Relaxed structures: I4/m Ta4N5(001) on Fm-3m KCl(100)

2 cells of Ta4N5(001) on 5 of KCl(100), with [1-10] along [01-3]; the film is strained by +1.9% and +1.9% in the plane and −0.8% along its normal. The learned potential PET-MAD placed the film on the substrate, for up to three pairs of terminations. DFT then relaxed up to 6 Å on each side of the interface, with the rest of the substrate held and the rest of the film rigid, and the same atoms of each slab alone.

The interface (30 Cl, 30 K, 60 N and 48 Ta atoms), relaxed in r2SCAN+rVV10:
168
Lattice="4.4126 8.8252 0 -8.8252 4.4126 0 0 0 43.2" pbc="T T F"
Cl -0.002 0.002 6.938
Cl -4.415 4.414 6.938
Cl -0.002 4.414 6.938
Cl -4.415 8.827 6.938
Cl -0.002 8.827 6.938
K -2.207 2.208 6.964
K -6.62 6.621 6.964
K -2.207 6.621 6.964
K 2.205 6.621 6.964
K -2.207 11.033 6.964
Cl -2.204 2.209 10.056
K -8.818 4.418 10.056
K -4.405 4.418 10.056
K 0.007 4.418 10.056
Cl -6.617 6.622 10.056
Cl -2.204 6.622 10.056
Cl 2.209 6.622 10.056
K -4.405 8.83 10.056
K 0.007 8.83 10.056
Cl -2.204 11.035 10.056
Cl 0 0 13.181
K -2.206 2.206 13.181
Cl -4.413 4.413 13.181
Cl 0 4.413 13.181
K -6.619 6.619 13.181
K -2.206 6.619 13.181
K 2.206 6.619 13.181
Cl -4.413 8.825 13.181
Cl 0 8.825 13.181
K -2.206 11.031 13.181
K 0 0 16.301
Cl -2.206 2.206 16.301
K -4.413 4.413 16.301
K 0 4.413 16.301
Cl -6.619 6.619 16.301
Cl -2.206 6.619 16.301
Cl 2.206 6.619 16.301
K -4.413 8.825 16.301
K 0 8.825 16.301
Cl -2.206 11.031 16.301
K -6.624 6.619 19.285
Cl -4.39 4.41 19.409
Cl -0.032 4.416 19.409
Cl -0.005 8.826 19.442
Cl -4.415 8.852 19.41
Cl -4.421 13.21 19.408
K -2.238 2.174 19.493
K 2.168 6.646 19.494
K -2.184 6.652 19.494
K -2.179 11.004 19.494
Cl -6.63 6.617 22.214
K -0.017 0.143 22.442
K -4.566 4.407 22.443
K 0.134 4.417 22.443
K -4.419 8.68 22.445
Cl -2.25 2.301 22.796
Cl -2.183 6.53 22.797
Cl 2.285 6.655 22.797
Cl -2.31 11.001 22.796
K -0.013 8.831 23.742
N -0.126 2.135 25.506
N -4.503 2.343 25.482
N -6.552 4.307 25.504
N -2.219 4.419 25.452
N 2.114 4.533 25.505
N 0.065 6.497 25.482
N -4.311 6.707 25.504
N -2.349 8.756 25.483
N 2.323 8.911 25.482
N -4.425 11.04 25.452
Ta -2.298 2.282 25.628
Ta -2.141 6.556 25.627
Ta 2.262 6.705 25.628
Ta -2.287 10.961 25.627
Ta -0.077 4.331 25.73
Ta -4.36 4.512 25.729
Ta -4.516 8.899 25.73
Ta -4.335 13.18 25.729
N -2.166 2.188 27.632
Ta 0.129 2.256 27.644
Ta -6.674 4.561 27.643
Ta -4.566 6.583 27.643
N 2.167 6.573 27.632
N -2.272 6.652 27.631
Ta -0.072 6.768 27.633
Ta -6.589 8.691 27.643
N -0.012 8.833 27.645
Ta 2.053 8.774 27.632
Ta -2.077 8.891 27.633
Ta 0.046 10.897 27.632
N -2.192 11.092 27.631
N -0.057 0.036 27.678
N -4.455 4.375 27.679
N 0.017 4.465 27.678
N -6.631 6.627 27.69
N -4.38 8.803 27.679
Ta -2.296 2.322 29.712
Ta -0.135 4.358 29.742
Ta -4.302 4.484 29.742
Ta -2.143 6.519 29.71
Ta 2.301 6.703 29.712
Ta -4.489 8.957 29.743
Ta -2.325 10.964 29.711
Ta -4.362 13.122 29.741
N -0.103 2.154 29.799
N -4.495 2.291 29.793
N -6.572 4.33 29.8
N -2.219 4.42 29.765
N 2.134 4.512 29.801
N 0.058 6.551 29.792
N -4.335 6.687 29.799
N -2.294 8.762 29.791
N 2.269 8.904 29.792
N -4.425 11.039 29.765
N -0.09 0.103 31.884
N -2.145 2.122 31.884
Ta 0.104 2.305 31.878
N -4.518 4.348 31.882
Ta -6.722 4.532 31.882
N 0.08 4.499 31.883
Ta -4.539 6.539 31.881
N -6.629 6.624 31.865
N 2.101 6.554 31.882
N -2.296 6.722 31.884
Ta -0.103 6.739 31.882
Ta -6.543 8.717 31.884
N -4.351 8.74 31.884
Ta 2.08 8.745 31.881
N -0.011 8.831 31.865
Ta -2.102 8.924 31.878
Ta 0.076 10.923 31.884
N -2.126 11.118 31.883
N -0.022 2.169 33.998
Ta -2.254 2.361 34.008
N -6.588 4.41 33.999
N -2.218 4.417 33.958
Ta -0.162 4.381 34.005
N 2.151 4.427 34
Ta -4.276 4.453 34.004
Ta -2.183 6.471 34.005
N 0.031 6.616 33.999
N -4.419 6.668 34.001
Ta 2.342 6.66 34.004
N -2.229 8.788 33.998
N 2.2 8.875 34.001
Ta -4.46 8.98 34.008
N -4.424 11.035 33.958
Ta -2.369 11 34.005
N -0.056 11.046 34
Ta -4.39 13.09 34.005
Ta -4.32 2.228 35.956
Ta -0.014 2.316 35.955
Ta -6.737 4.402 35.958
Ta -4.417 6.521 35.956
Ta -0.118 6.608 35.958
Ta 2.202 8.727 35.956
Ta -6.526 8.847 35.956
Ta -2.221 8.935 35.955
N -0.05 0.131 36.192
N -2.173 2.084 36.192
N -4.551 4.376 36.196
N 0.115 4.456 36.194
N -6.633 6.624 36.242
N 2.067 6.582 36.196
N -2.256 6.75 36.192
N -4.379 8.703 36.192
N -0.014 8.831 36.242
N -2.091 11.075 36.194

The strained slab of I4/m Ta4N5(001) alone (60 N and 48 Ta atoms), relaxed in r2SCAN+rVV10:
108
Lattice="4.4126 8.8252 0 -8.8252 4.4126 0 0 0 24" pbc="T T F"
N -2.221 4.426 6.555
N -4.427 11.045 6.555
N -0.15 2.139 6.671
N -4.51 2.349 6.668
N -6.551 4.296 6.667
N 2.109 4.556 6.668
N 0.068 6.502 6.667
N -4.292 6.714 6.67
N -2.356 8.758 6.671
N 2.327 8.92 6.67
Ta -2.314 2.272 6.86
Ta -0.058 4.335 6.86
Ta -8.747 4.373 6.859
Ta -4.382 4.517 6.86
Ta -2.128 6.579 6.859
Ta 2.236 6.723 6.86
Ta -4.52 8.891 6.86
Ta -2.265 10.954 6.86
N -0.061 0.038 8.822
N -2.175 2.194 8.822
Ta 0.13 2.266 8.812
N -4.456 4.38 8.822
N 0.014 4.471 8.822
Ta -6.683 4.57 8.812
Ta -4.571 6.585 8.811
N 2.163 6.586 8.822
N -2.267 6.657 8.822
Ta -0.064 6.777 8.812
Ta -6.584 8.694 8.812
N -4.381 8.813 8.822
Ta 2.048 8.791 8.811
Ta -2.076 8.885 8.812
Ta 0.035 10.9 8.812
N -2.192 11.09 8.822
N -6.633 6.633 8.863
N -0.014 8.839 8.863
Ta -2.292 2.338 10.9
N -2.22 4.426 10.936
Ta -0.131 4.356 10.898
Ta -4.31 4.497 10.899
Ta -2.149 6.514 10.898
Ta 2.309 6.703 10.899
Ta -4.499 8.956 10.9
N -4.427 11.045 10.937
Ta -2.337 10.975 10.898
Ta -4.356 13.133 10.898
N -0.102 2.154 10.966
N -4.493 2.306 10.967
N -6.567 4.341 10.966
N 2.126 4.512 10.967
N 0.052 6.548 10.966
N -4.34 6.699 10.966
N -2.308 8.772 10.966
N 2.279 8.905 10.966
Ta 0.103 2.31 13.047
N -6.631 6.63 13.035
N -0.012 8.836 13.035
Ta -2.104 8.929 13.047
N -0.092 0.109 13.053
N -2.147 2.127 13.053
N -4.52 4.354 13.051
Ta -6.724 4.538 13.052
N 0.079 4.505 13.052
Ta -4.541 6.545 13.05
N 2.099 6.56 13.051
N -2.298 6.728 13.053
Ta -0.105 6.745 13.052
Ta -6.544 8.723 13.054
N -4.353 8.746 13.053
Ta 2.078 8.751 13.05
Ta 0.075 10.929 13.054
N -2.128 11.124 13.052
N -2.22 4.422 15.127
N -4.426 11.041 15.127
N -0.024 2.175 15.167
Ta -2.256 2.367 15.177
N -6.59 4.416 15.168
Ta -0.164 4.387 15.174
N 2.149 4.433 15.169
Ta -4.278 4.459 15.173
Ta -2.185 6.477 15.174
N 0.029 6.622 15.168
N -4.421 6.674 15.171
Ta 2.341 6.665 15.173
N -2.23 8.794 15.167
N 2.198 8.88 15.171
Ta -4.462 8.986 15.177
Ta -2.37 11.006 15.174
N -0.057 11.052 15.169
Ta -4.392 13.096 15.174
Ta -4.322 2.233 17.125
Ta -0.016 2.322 17.125
Ta -6.739 4.408 17.127
Ta -4.419 6.527 17.125
Ta -0.12 6.614 17.127
Ta 2.2 8.733 17.125
Ta -6.528 8.852 17.125
Ta -2.223 8.941 17.125
N -0.051 0.136 17.361
N -2.175 2.09 17.361
N -4.553 4.382 17.366
N 0.113 4.462 17.363
N -6.635 6.63 17.411
N 2.066 6.588 17.366
N -2.258 6.755 17.361
N -4.381 8.709 17.361
N -0.016 8.836 17.411
N -2.093 11.081 17.363
